Relaxed crystal structures

Pb2OSe (C2/c), relaxed in r2SCAN:
{"group": "C2/c", "cell": {"a": 7.302, "b": 10.247, "c": 6.057, "beta": 118.96}, "sites": [["Pb", "8f", 0.2218, 0.1068, 0.1641], ["O", "4e", 0, 0.9942, 0.25], ["Se", "4e", 0, 0.3743, 0.25]]}
